Relaxed structures from a DFT study of C on N's site next to Si on Al's site in AlN (P63mc)

They can include metastable forms, forms that only their symmetry keeps from distorting, and reference structures, such as a clean host or a free molecule. Many lattices were held, and may come from another functional. Learned potentials proposed many of the starting structures, and made any amorphous part.

A supercell with the defect (79 Al, 1 C, 79 N and 1 Si atoms), relaxed in r2SCAN:
160
Lattice="-12.4285 0 0 6.2142 -5.3817 9.9579 -1.5536 13.4542 0" pbc="T T T"
Si -12.428 1.801 0.012
Al -9.334 1.814 0.002
Al -3.094 1.814 0.002
Al -10.863 4.477 0.013
Al -7.759 4.489 0.004
Al -4.67 4.488 0.004
Al -1.565 4.476 0.013
Al -12.427 7.161 0.001
Al -9.32 7.178 -0.001
Al -6.214 7.18 0
Al -3.11 7.175 0.002
Al -1.554 9.851 0.001
Al -12.441 12.538 0.01
Al -3.095 12.538 0.008
N 0 1.752 1.821
N -10.875 -0.908 1.901
N -7.77 -0.898 1.896
N -4.658 -0.897 1.895
N -1.553 -0.908 1.9
N -9.327 1.793 1.897
N -6.214 1.793 1.894
N -3.101 1.794 1.897
N -10.85 4.495 1.926
N -7.762 4.486 1.905
N -4.666 4.485 1.904
N -1.578 4.495 1.926
N -9.317 7.178 1.9
N -6.214 7.176 1.9
N -3.112 7.179 1.904
N 0.001 7.172 1.905
N -10.875 9.863 1.895
N -7.767 9.867 1.897
N -4.66 9.866 1.896
N -1.554 9.86 1.902
Al 0 3.597 2.427
Al -10.864 0.881 2.485
Al -7.767 0.896 2.484
Al -4.661 0.897 2.484
Al -1.564 0.881 2.484
Al -9.313 3.59 2.498
Al -6.214 3.587 2.493
Al -3.115 3.591 2.498
Al -10.869 6.282 2.497
Al -7.767 6.28 2.493
Al -4.663 6.279 2.493
Al -1.558 6.283 2.496
Al -9.321 8.969 2.485
Al -6.213 8.968 2.485
Al -3.11 8.969 2.494
Al 0.002 8.965 2.491
Al -1.554 11.649 2.496
Al -10.871 11.652 2.49
Al -7.767 11.662 2.483
Al -4.664 11.654 2.491
N -9.323 -1.796 4.387
N -6.214 -1.792 4.376
N -3.106 -1.796 4.387
N 0 -1.796 4.392
N -7.768 0.898 4.38
N -4.66 0.898 4.38
N -1.549 0.897 4.377
N 1.548 0.897 4.377
N -9.316 3.583 4.395
N -6.214 3.586 4.392
N -3.113 3.584 4.395
N 0 3.574 4.351
N -7.768 6.28 4.396
N -4.662 6.279 4.396
N -1.553 6.283 4.396
N 1.555 6.282 4.398
N -9.325 8.968 4.383
N -6.21 8.968 4.383
N -3.109 8.971 4.397
N 0.002 8.972 4.395
Al -7.767 -0.897 4.973
Al -4.662 -0.896 4.974
Al -1.554 -0.898 4.979
Al 1.554 -0.899 4.978
Al -9.32 1.79 4.978
Al -6.214 1.79 4.979
Al -3.108 1.791 4.978
Al 0 1.796 4.978
Al -7.766 4.483 4.982
Al -4.663 4.483 4.983
Al -1.55 4.479 4.962
Al 1.55 4.479 4.962
Al -9.321 7.178 4.984
Al -6.215 7.178 4.983
Al -3.108 7.175 4.983
Al 0 7.177 4.982
Al -7.768 9.866 4.957
Al -4.665 9.867 4.985
Al -1.554 9.865 4.984
Al 1.557 9.866 4.984
N -6.214 -3.599 6.837
N -3.117 -3.59 6.894
N 0 -3.589 6.886
N 3.118 -3.59 6.893
N -7.772 -0.895 6.86
N -4.656 -0.895 6.86
N -1.553 -0.897 6.875
N 1.553 -0.897 6.875
N -6.214 1.79 6.878
N -3.106 1.791 6.876
N 0.001 1.794 6.874
N 3.106 1.79 6.876
N -7.767 4.483 6.881
N -4.662 4.485 6.883
N -1.55 4.483 6.868
N 1.552 4.483 6.869
N -9.319 7.181 6.89
N -6.216 7.181 6.89
N -3.109 7.176 6.882
N 0.001 7.177 6.882
Al -6.214 -1.805 7.473
Al -3.113 -1.786 7.473
Al 0 -1.791 7.469
Al 3.113 -1.786 7.473
Al -7.767 0.888 7.472
Al -4.661 0.889 7.471
Al -1.553 0.897 7.469
Al 1.554 0.896 7.469
Al -6.214 3.581 7.471
Al -3.105 3.586 7.463
Al 0 3.588 7.465
Al 3.105 3.584 7.463
Al -7.767 6.273 7.47
Al -4.662 6.279 7.468
Al -1.553 6.277 7.463
Al 1.554 6.277 7.462
Al -6.236 8.98 7.461
Al -3.111 8.97 7.471
Al 0.005 8.97 7.471
Al 3.13 8.979 7.461
N -4.745 -4.472 9.406
N -1.571 -4.484 9.371
N 1.571 -4.483 9.371
N 4.745 -4.472 9.406
C -6.214 -1.889 9.418
N -3.079 -1.788 9.37
N 0 -1.793 9.367
N 3.08 -1.788 9.369
N -4.651 0.9 9.37
N -1.549 0.902 9.368
N 1.549 0.9 9.369
N 4.652 0.901 9.372
N -6.213 3.581 9.37
N -3.105 3.593 9.364
N 0.001 3.594 9.365
N 3.103 3.588 9.365
N -7.767 6.265 9.37
N -4.669 6.287 9.369
N -1.553 6.283 9.365
N 1.561 6.287 9.365
Al 0 -3.586 9.953
Al -4.662 4.482 9.954
Al -1.553 4.488 9.955
Al 1.555 4.487 9.955
Al -3.11 7.176 9.957
Al 0.003 7.177 9.955
